Relaxed structures from a DFT study of these cases:
- perovskite SrTiO3 with 6 Ba for Sr in 8 formula units; one quasi-random cell, stress-free
- perovskite BaTiO3; stress-free

They can include metastable forms, forms that only their symmetry keeps from distorting, and reference structures, such as a clean host or a free molecule. Many lattices were held, and may come from another functional. Learned potentials proposed many of the starting structures, and made any amorphous part.

A crystal, started in the perovskite structure (Ba3SrTi4O12), loosely relaxed in PBEsol with the lattice free:
{"group": "Pm", "cell": {"a": 3.976, "b": 7.872, "c": 7.962, "beta": 90.18}, "sites": [["Ba", "1a", 0.0009, 0, 0.0022], ["Ba", "1b", 0.0007, 0.5, 0.0026], ["Ba", "1b", 0.0009, 0.5, 0.5018], ["O", "1a", 0.5166, 0, 0.7395], ["O", "1a", 0.5173, 0, 0.2483], ["O", "1b", 0.5132, 0.5, 0.7434], ["O", "1b", 0.5137, 0.5, 0.2477], ["O", "2c", 0.0187, 0.2455, 0.7415], ["O", "2c", 0.019, 0.2467, 0.2497], ["O", "2c", 0.5116, 0.2487, 0.9915], ["O", "2c", 0.515, 0.2442, 0.4937], ["Sr", "1a", 0.9932, 0, 0.5057], ["Ti", "2c", 0.4892, 0.2481, 0.7555], ["Ti", "2c", 0.4899, 0.2474, 0.2606]]}

A crystal, started in the perovskite structure (Ba3SrTi4O12), relaxed in PBEsol with the lattice free:
{"group": "Cm", "cell": {"a": 11.233, "b": 11.208, "c": 3.962, "beta": 90.17}, "sites": [["Ba", "2a", 0.0004, 0, 0.9726], ["Ba", "4b", 0.25, 0.2498, 0.9727], ["O", "2a", 0.24, 0.5, 0.987], ["O", "2a", 0.2475, 0, 0.9873], ["O", "4b", 0.1158, 0.3773, 0.4846], ["O", "4b", 0.119, 0.1278, 0.4823], ["O", "4b", 0.3673, 0.3759, 0.4819], ["O", "4b", 0.371, 0.1221, 0.4851], ["O", "4b", 0.4947, 0.2459, 0.9871], ["Sr", "2a", 0.0029, 0.5, 0.9668], ["Ti", "2a", 0.2531, 0.5, 0.4629], ["Ti", "2a", 0.2577, 0, 0.4641], ["Ti", "4b", 0.0049, 0.2526, 0.463]]}

A crystal, started in the perovskite structure (Ba3SrTi4O12), relaxed in r2SCAN+rVV10 with the lattice free:
{"group": "Cm", "cell": {"a": 11.271, "b": 11.243, "c": 3.973, "beta": 90.17}, "sites": [["Ba", "2a", 0.0003, 0, 0.9729], ["Ba", "4b", 0.2498, 0.2499, 0.9731], ["O", "2a", 0.2399, 0.5, 0.9877], ["O", "2a", 0.2481, 0, 0.9879], ["O", "4b", 0.1154, 0.3773, 0.4841], ["O", "4b", 0.1188, 0.1283, 0.4818], ["O", "4b", 0.367, 0.3762, 0.4815], ["O", "4b", 0.3711, 0.1216, 0.4845], ["O", "4b", 0.4948, 0.2456, 0.9878], ["Sr", "2a", 0.0025, 0.5, 0.9682], ["Ti", "2a", 0.2532, 0.5, 0.4626], ["Ti", "2a", 0.2583, 0, 0.4638], ["Ti", "4b", 0.0052, 0.2529, 0.4628]]}

A crystal, started in the perovskite structure (Ba3SrTi4O12), relaxed in LDA with the lattice free:
{"group": "Cm", "cell": {"a": 11.11, "b": 11.099, "c": 3.92, "beta": 90.07}, "sites": [["Ba", "2a", 0.4996, 0.5, 0.9744], ["Ba", "4b", 0.2493, 0.2499, 0.9746], ["O", "2a", 0.2406, 0.5, 0.9834], ["O", "2a", 0.2485, 0, 0.9834], ["O", "4b", 0.1168, 0.3777, 0.4825], ["O", "4b", 0.1202, 0.1271, 0.4808], ["O", "4b", 0.3685, 0.3753, 0.4806], ["O", "4b", 0.3722, 0.1223, 0.4827], ["O", "4b", 0.4953, 0.2459, 0.9834], ["Sr", "2a", 0.0014, 0.5, 0.9706], ["Ti", "2a", 0.251, 0.5, 0.4681], ["Ti", "2a", 0.2556, 0, 0.4688], ["Ti", "4b", 0.0029, 0.2525, 0.4682]]}
